Relaxed crystal structures

V2Mo2O11 (C2/m), relaxed in r2SCAN:
{"group": "C2/m", "cell": {"a": 26.197, "b": 3.671, "c": 4.21, "beta": 89.97}, "sites": [["Mo", "4i", 0.0707, 0, 0.9105], ["V", "4i", 0.2068, 0, 0.1062], ["O", "2a", 0, 0, 0], ["O", "4i", 0.0702, 0, 0.5086], ["O", "4i", 0.1416, 0, -0.0035], ["O", "4i", 0.5712, 0, 0.0034], ["O", "4i", 0.2053, 0, 0.4805], ["O", "4i", 0.2796, 0, -0.0104]]}

V2Mo2O11 (P-1), relaxed in r2SCAN:
{"group": "P-1", "cell": {"a": 13.143, "b": 3.726, "c": 4.161, "alpha": 90.66, "beta": 89.81, "gamma": 98.33}, "sites": [["Mo", "2i", 0.1412, 0.1345, 0.9109], ["V", "2i", 0.414, 0.2019, 0.1042], ["O", "1a", 0, 0, 0], ["O", "2i", 0.1401, 0.1139, 0.5027], ["O", "2i", 0.2827, 0.1457, 0.9964], ["O", "2i", 0.1425, 0.5994, -0.0013], ["O", "2i", 0.4112, 0.2052, 0.4831], ["O", "2i", 0.5597, 0.2806, 0.9875]]}

Nb2Mo2O11 (P-1), relaxed in r2SCAN:
{"group": "P-1", "cell": {"a": 13.861, "b": 3.873, "c": 3.988, "alpha": 90.23, "beta": 90.19, "gamma": 98.37}, "sites": [["Mo", "2i", 0.1332, 0.1488, 0.9163], ["Nb", "2i", 0.4041, 0.1993, 0.0685], ["O", "1a", 0, 0, 0], ["O", "2i", 0.1327, 0.1077, 0.4871], ["O", "2i", 0.2671, 0.1407, 1.0029], ["O", "2i", 0.1339, 0.5933, 0.9739], ["O", "2i", 0.4052, 0.1992, 0.5133], ["O", "2i", 0.5606, 0.2819, 0.9923]]}

V2Mo4O17 (P-1), relaxed in r2SCAN:
{"group": "P-1", "cell": {"a": 20.379, "b": 3.803, "c": 4.075, "alpha": 90.7, "beta": 89.83, "gamma": 95.53}, "sites": [["Mo", "2i", 0.0903, 0.9764, 0.0865], ["Mo", "2i", 0.2708, 0.2113, 0.9099], ["V", "2i", 0.4456, 0.2076, 0.1], ["O", "1a", 0, 0, 0], ["O", "2i", 0.0902, 0.0073, 0.5051], ["O", "2i", 0.0903, 0.5222, 0.0141], ["O", "2i", 0.1806, 0.0932, -0.0014], ["O", "2i", 0.27, 0.1798, 0.4913], ["O", "2i", 0.2717, 0.6659, 0.982], ["O", "2i", 0.3612, 0.1871, 0.9955], ["O", "2i", 0.444, 0.2183, 0.4874], ["O", "2i", 0.5383, 0.2692, 0.986]]}

Mo7TeO24 (P1), relaxed in r2SCAN:
{"group": "P1", "cell": {"a": 7.431, "b": 7.456, "c": 7.465, "alpha": 90.18, "beta": 91.53, "gamma": 89.88}, "sites": [["Te", "1a", 0.2466, 0, 0.2537], ["Mo", "1a", 0.2816, 0.5007, 0.2277], ["Mo", "1a", 0.7764, 0.9687, 0.7191], ["Mo", "1a", 0.7213, 0.4692, 0.7791], ["Mo", "1a", 0.2717, 0.0318, 0.748], ["Mo", "1a", 0.222, 0.535, 0.7298], ["Mo", "1a", 0.7464, 0.9666, 0.2226], ["Mo", "1a", 0.7777, 0.4626, 0.2719], ["O", "1a", 0.9942, 0.0366, 0.2059], ["O", "1a", 0.5048, 0.5379, 0.2978], ["O", "1a", 0.0031, 0.9494, 0.7873], ["O", "1a", 0.4952, 0.4514, 0.7062], ["O", "1a", 0.0011, 0.4573, 0.2048], ["O", "1a", 0.5008, 0.96, 0.2908], ["O", "1a", 0.9966, 0.5458, 0.7947], ["O", "1a", 0.5017, 0.0485, 0.7116], ["O", "1a", 0.2824, 0.2518, 0.2945], ["O", "1a", 0.216, 0.7473, 0.2061], ["O", "1a", 0.7134, 0.7431, 0.6948], ["O", "1a", 0.7846, 0.2435, 0.8032], ["O", "1a", 0.2008, 0.2537, 0.7219], ["O", "1a", 0.301, 0.7512, 0.78], ["O", "1a", 0.793, 0.7445, 0.2827], ["O", "1a", 0.705, 0.2454, 0.214], ["O", "1a", 0.2877, 0.0366, 0.0014], ["O", "1a", 0.2002, 0.54, 0.4968], ["O", "1a", 0.705, 0.9489, 0.993], ["O", "1a", 0.7997, 0.4503, 0.5052], ["O", "1a", 0.2998, 0.4631, 0.9986], ["O", "1a", 0.2081, 0.9613, 0.503], ["O", "1a", 0.6996, 0.5372, 0.0024], ["O", "1a", 0.7928, 0.0386, 0.4977]]}

MoO3 (I23), relaxed in SCAN:
{"group": "I23", "cell": {"a": 7.519}, "sites": [["Mo", "8c", 0.2784, 0.2784, 0.2784], ["O", "24f", 0.0035, 0.281, 0.2094]]}
